Relaxed structures from a DFT study of SiFN(CH3)2 adsorbed on Si-terminated C54-TiSi2(111)

They can include metastable forms and reference structures, such as a clean host or a free molecule. Learned potentials proposed many of the starting structures, and made any amorphous part.

A slab (C2FH6NSi49Ti24), relaxed in rev-vdW-DF2 with the first 30 atoms held:
83
Lattice="11.8869 0 0 -3.2621 11.4608 0 0 0 25" pbc="T T F"
Si 0.07 2.651 6
Si 6.014 2.651 6
Si 2.945 6.471 6
Si 8.889 6.471 6
Si -0.123 10.292 6
Si 5.82 10.292 6
Si 3.042 1.896 6.934
Si 8.986 1.896 6.934
Si -0.026 5.716 6.934
Si 5.917 5.716 6.934
Si 2.849 9.536 6.934
Si 8.792 9.536 6.934
Ti 5.072 0.384 7.256
Ti 11.016 0.384 7.256
Ti 2.004 4.204 7.256
Ti 7.947 4.204 7.256
Ti -1.065 8.024 7.256
Ti 4.879 8.024 7.256
Ti -0.968 3.448 8.19
Ti 4.975 3.448 8.19
Ti 1.907 7.269 8.19
Ti 7.85 7.269 8.19
Ti -1.162 11.089 8.19
Ti 4.782 11.089 8.19
Si 1.062 1.936 8.512
Si 7.005 1.936 8.512
Si 3.937 5.757 8.512
Si 9.88 5.757 8.512
Si 0.868 9.577 8.512
Si 6.812 9.577 8.512
Si 3.78 8.868 9.43
Si 3.991 1.212 9.452
Si 9.945 1.207 9.459
Si 0.923 5.021 9.452
Si 6.884 5.025 9.463
Si -2.138 8.851 9.464
Si 2.913 3.454 9.718
Si 8.877 3.452 9.74
Si -0.138 7.277 9.727
Si 5.775 7.257 9.732
Si 2.724 11.109 9.726
Si 8.673 11.092 9.735
Si 5.897 2.699 10.544
Si 8.808 6.523 10.52
Si -0.248 10.346 10.544
Si 5.703 10.323 10.537
Si -0.054 2.7 10.552
Si 2.811 6.555 10.561
Ti 1.992 1.184 11.125
Ti 7.942 1.18 11.129
Ti 4.855 5.004 11.098
Ti 1.789 8.845 11.1
Ti 7.751 8.804 11.148
Ti -1.058 5.014 11.159
Ti 10.886 0.444 11.899
Ti 4.915 0.453 11.894
Ti 1.873 4.257 11.893
Ti 7.814 4.258 11.903
Ti -1.165 8.084 11.897
Ti 4.701 8.1 11.918
Si 3.833 2.751 12.227
Si 3.593 10.41 12.237
Si 9.772 2.748 12.267
Si 0.885 6.6 12.275
Si -2.32 10.378 12.267
Si 6.646 6.509 12.352
Si 0.221 2.612 12.919
Si 6.179 2.581 12.9
Si 8.999 6.478 12.88
Si 0.022 10.247 12.905
Si 5.93 10.281 12.892
Si 3.224 6.22 12.995
Si 5.189 7.426 14.187
H 5.213 4.471 14.76
N 3.977 6.185 14.877
C 4.46 4.904 15.432
H 2.648 7.773 15.371
H 3.618 4.198 15.521
F 5.979 7.859 15.542
C 3.007 6.826 15.802
H 2.144 6.157 15.948
H 4.91 5.07 16.424
H 3.486 7.028 16.772

A slab (C2FH6NSi49Ti24), relaxed in rev-vdW-DF2 with the first 30 atoms held:
83
Lattice="11.8869 0 0 -3.2621 11.4608 0 0 0 25" pbc="T T F"
Si 0.07 2.651 6
Si 6.014 2.651 6
Si 2.945 6.471 6
Si 8.889 6.471 6
Si -0.123 10.292 6
Si 5.82 10.292 6
Si 3.042 1.896 6.934
Si 8.986 1.896 6.934
Si -0.026 5.716 6.934
Si 5.917 5.716 6.934
Si 2.849 9.536 6.934
Si 8.792 9.536 6.934
Ti 5.072 0.384 7.256
Ti 11.016 0.384 7.256
Ti 2.004 4.204 7.256
Ti 7.947 4.204 7.256
Ti -1.065 8.024 7.256
Ti 4.879 8.024 7.256
Ti -0.968 3.448 8.19
Ti 4.975 3.448 8.19
Ti 1.907 7.269 8.19
Ti 7.85 7.269 8.19
Ti -1.162 11.089 8.19
Ti 4.782 11.089 8.19
Si 1.062 1.936 8.512
Si 7.005 1.936 8.512
Si 3.937 5.757 8.512
Si 9.88 5.757 8.512
Si 0.868 9.577 8.512
Si 6.812 9.577 8.512
Si 9.92 1.229 9.428
Si 4.004 1.221 9.458
Si 0.924 5.026 9.454
Si 6.87 5.03 9.458
Si -2.133 8.844 9.459
Si 3.798 8.84 9.46
Si 2.915 3.456 9.735
Si 8.866 3.467 9.725
Si -0.142 7.273 9.729
Si 5.791 7.27 9.733
Si 2.736 11.095 9.735
Si 8.661 11.088 9.714
Si 5.898 2.697 10.543
Si 2.819 6.511 10.549
Si 8.769 6.519 10.543
Si 5.702 10.348 10.528
Si -0.211 10.362 10.529
Si -0.073 2.711 10.566
Ti 1.995 1.188 11.126
Ti 7.947 1.191 11.148
Ti -1.084 5.017 11.097
Ti 4.873 4.999 11.129
Ti 1.796 8.818 11.141
Ti 7.741 8.815 11.115
Ti 10.862 0.441 11.899
Ti 4.934 0.464 11.882
Ti 1.826 4.229 11.912
Ti 7.833 4.254 11.9
Ti -1.191 8.077 11.899
Ti 4.735 8.077 11.911
Si 6.698 6.558 12.246
Si 3.811 2.757 12.273
Si 9.869 2.779 12.253
Si 0.753 6.552 12.256
Si -2.309 10.352 12.269
Si 3.61 10.399 12.263
Si 6.151 2.621 12.902
Si 3.081 6.394 12.911
Si 9.029 6.446 12.906
Si 0.029 10.248 12.894
Si 5.928 10.239 12.873
Si 0.329 2.456 13.042
Si 11.629 0.036 14.149
H 2.539 1.011 14.697
N 0.499 1.56 14.886
C 1.875 1.5 15.424
H 10.457 2.272 15.432
F 8.28 10.532 15.455
H 2.242 2.524 15.601
C -0.412 2.227 15.85
H -0.061 3.255 16.031
H 1.888 0.934 16.369
H -0.434 1.671 16.8

A slab (C2FH6NSi49Ti24), relaxed in rev-vdW-DF2 with the first 30 atoms held:
83
Lattice="11.8869 0 0 -3.2621 11.4608 0 0 0 25" pbc="T T F"
Si 0.07 2.651 6
Si 6.014 2.651 6
Si 2.945 6.471 6
Si 8.889 6.471 6
Si -0.123 10.292 6
Si 5.82 10.292 6
Si 3.042 1.896 6.934
Si 8.986 1.896 6.934
Si -0.026 5.716 6.934
Si 5.917 5.716 6.934
Si 2.849 9.536 6.934
Si 8.792 9.536 6.934
Ti 5.072 0.384 7.256
Ti 11.016 0.384 7.256
Ti 2.004 4.204 7.256
Ti 7.947 4.204 7.256
Ti -1.065 8.024 7.256
Ti 4.879 8.024 7.256
Ti -0.968 3.448 8.19
Ti 4.975 3.448 8.19
Ti 1.907 7.269 8.19
Ti 7.85 7.269 8.19
Ti -1.162 11.089 8.19
Ti 4.782 11.089 8.19
Si 1.062 1.936 8.512
Si 7.005 1.936 8.512
Si 3.937 5.757 8.512
Si 9.88 5.757 8.512
Si 0.868 9.577 8.512
Si 6.812 9.577 8.512
Si 0.91 5.053 9.438
Si 3.998 1.211 9.459
Si 9.93 1.204 9.455
Si 6.872 5.036 9.453
Si 3.801 8.85 9.457
Si -2.147 8.854 9.457
Si 2.906 3.455 9.722
Si 8.865 3.456 9.731
Si -0.155 7.285 9.726
Si 5.794 7.275 9.732
Si 2.73 11.094 9.736
Si 8.663 11.094 9.73
Si -0.044 2.712 10.541
Si 5.92 2.714 10.528
Si 2.832 6.513 10.543
Si 8.762 6.522 10.539
Si -0.241 10.333 10.541
Si 5.69 10.334 10.546
Ti 1.985 1.171 11.11
Ti 7.934 1.182 11.137
Ti -1.088 5.004 11.129
Ti 4.878 5.005 11.122
Ti 1.796 8.819 11.13
Ti 7.738 8.825 11.125
Ti 4.937 0.446 11.898
Ti 10.862 0.44 11.905
Ti 1.875 4.256 11.94
Ti 7.797 4.279 11.889
Ti -1.213 8.093 11.892
Ti 4.736 8.089 11.897
Si 3.812 2.734 12.199
Si 0.736 6.574 12.208
Si 9.747 2.763 12.254
Si 6.677 6.575 12.276
Si -2.332 10.388 12.255
Si 3.618 10.384 12.265
Si 0.176 2.551 12.885
Si 6.133 2.61 12.892
Si 3.069 6.447 12.904
Si 9.015 6.439 12.897
Si 5.954 10.245 12.909
Si -0.001 10.275 12.902
Si 2.069 3.679 14.353
H 0.004 5.531 14.642
F 2.922 2.47 15.042
C 0.368 5.428 15.673
N 1.411 4.416 15.755
H 0.734 6.414 16.012
H -0.49 5.14 16.307
H 2.643 3.402 17.141
C 1.847 4.154 17.123
H 2.222 5.082 17.59
H 1.002 3.787 17.73

A slab (C2FH6NSi49Ti24), relaxed in rev-vdW-DF2 with the first 30 atoms held:
83
Lattice="11.8869 0 0 -3.2621 11.4608 0 0 0 25" pbc="T T F"
Si 0.07 2.651 6
Si 6.014 2.651 6
Si 2.945 6.471 6
Si 8.889 6.471 6
Si -0.123 10.292 6
Si 5.82 10.292 6
Si 3.042 1.896 6.934
Si 8.986 1.896 6.934
Si -0.026 5.716 6.934
Si 5.917 5.716 6.934
Si 2.849 9.536 6.934
Si 8.792 9.536 6.934
Ti 5.072 0.384 7.256
Ti 11.016 0.384 7.256
Ti 2.004 4.204 7.256
Ti 7.947 4.204 7.256
Ti -1.065 8.024 7.256
Ti 4.879 8.024 7.256
Ti -0.968 3.448 8.19
Ti 4.975 3.448 8.19
Ti 1.907 7.269 8.19
Ti 7.85 7.269 8.19
Ti -1.162 11.089 8.19
Ti 4.782 11.089 8.19
Si 1.062 1.936 8.512
Si 7.005 1.936 8.512
Si 3.937 5.757 8.512
Si 9.88 5.757 8.512
Si 0.868 9.577 8.512
Si 6.812 9.577 8.512
Si 3.995 1.21 9.45
Si 9.943 1.203 9.456
Si 0.929 5.047 9.452
Si 6.875 5.025 9.451
Si -2.142 8.845 9.457
Si 3.799 8.843 9.457
Si 2.912 3.462 9.721
Si 8.877 3.455 9.735
Si -0.142 7.282 9.717
Si 5.795 7.267 9.738
Si 2.726 11.089 9.73
Si 8.658 11.073 9.722
Si -0.053 2.712 10.539
Si 8.783 6.523 10.533
Si -0.243 10.331 10.54
Si 5.691 10.32 10.544
Si 5.936 2.663 10.563
Si 2.83 6.524 10.664
Ti 1.964 1.151 11.059
Ti 7.967 1.165 11.133
Ti -1.055 5.015 11.145
Ti 4.893 4.973 11.116
Ti 1.787 8.838 11.084
Ti 7.751 8.816 11.13
Ti 10.887 0.43 11.9
Ti 4.971 0.474 11.901
Ti 1.874 4.246 11.936
Ti 7.793 4.239 11.896
Ti -1.16 8.065 11.896
Ti 4.729 8.068 11.914
Si 3.736 2.647 12.195
Si 9.77 2.745 12.269
Si 0.907 6.595 12.268
Si 6.683 6.56 12.256
Si -2.293 10.369 12.254
Si 3.627 10.385 12.265
Si 0.219 2.583 12.901
Si 9.019 6.412 12.884
Si 5.972 10.223 12.899
Si 0.057 10.273 12.896
Si 5.88 3.038 13.089
Si 3.244 6.318 13.144
Si 3.279 4.175 14.149
N 4.982 3.656 14.799
H 5.829 5.605 14.82
H 4.312 1.674 15.213
C 5.726 4.741 15.49
F 2.469 4.01 15.561
C 4.866 2.481 15.712
H 6.729 4.377 15.763
H 5.876 2.117 15.956
H 5.189 5.049 16.4
H 4.341 2.767 16.634

A slab (C2FH6NSi49Ti24), relaxed in rev-vdW-DF2 with the first 30 atoms held:
83
Lattice="11.8869 0 0 -3.2621 11.4608 0 0 0 25" pbc="T T F"
Si 0.07 2.651 6
Si 6.014 2.651 6
Si 2.945 6.471 6
Si 8.889 6.471 6
Si -0.123 10.292 6
Si 5.82 10.292 6
Si 3.042 1.896 6.934
Si 8.986 1.896 6.934
Si -0.026 5.716 6.934
Si 5.917 5.716 6.934
Si 2.849 9.536 6.934
Si 8.792 9.536 6.934
Ti 5.072 0.384 7.256
Ti 11.016 0.384 7.256
Ti 2.004 4.204 7.256
Ti 7.947 4.204 7.256
Ti -1.065 8.024 7.256
Ti 4.879 8.024 7.256
Ti -0.968 3.448 8.19
Ti 4.975 3.448 8.19
Ti 1.907 7.269 8.19
Ti 7.85 7.269 8.19
Ti -1.162 11.089 8.19
Ti 4.782 11.089 8.19
Si 1.062 1.936 8.512
Si 7.005 1.936 8.512
Si 3.937 5.757 8.512
Si 9.88 5.757 8.512
Si 0.868 9.577 8.512
Si 6.812 9.577 8.512
Si 0.91 5.053 9.438
Si 3.998 1.211 9.459
Si 9.93 1.204 9.455
Si 6.872 5.036 9.453
Si 3.801 8.85 9.457
Si -2.147 8.854 9.457
Si 2.907 3.454 9.723
Si 8.865 3.456 9.731
Si -0.155 7.285 9.726
Si 5.794 7.275 9.733
Si 2.73 11.094 9.736
Si 8.663 11.094 9.73
Si -0.044 2.712 10.54
Si 5.919 2.714 10.528
Si 2.832 6.513 10.544
Si 8.762 6.522 10.539
Si -0.241 10.333 10.541
Si 5.689 10.334 10.546
Ti 1.985 1.171 11.11
Ti 7.934 1.182 11.137
Ti -1.088 5.004 11.128
Ti 4.878 5.005 11.122
Ti 1.796 8.819 11.13
Ti 7.738 8.824 11.125
Ti 4.937 0.446 11.898
Ti 10.862 0.439 11.905
Ti 1.874 4.256 11.94
Ti 7.797 4.279 11.89
Ti -1.213 8.093 11.892
Ti 4.735 8.089 11.898
Si 3.811 2.733 12.2
Si 0.736 6.574 12.209
Si 9.748 2.763 12.254
Si 6.677 6.575 12.277
Si -2.332 10.388 12.254
Si 3.618 10.384 12.265
Si 0.179 2.547 12.884
Si 6.133 2.611 12.892
Si 3.069 6.446 12.905
Si 9.014 6.441 12.897
Si 5.953 10.245 12.909
Si -0.001 10.275 12.902
Si 2.057 3.69 14.356
H -0.067 5.476 14.612
F 2.939 2.51 15.057
C 0.282 5.382 15.649
N 1.354 4.404 15.748
H 0.61 6.38 15.995
H -0.578 5.067 16.268
C 1.773 4.152 17.123
H 2.592 3.426 17.153
H 2.109 5.089 17.6
H 0.929 3.755 17.713
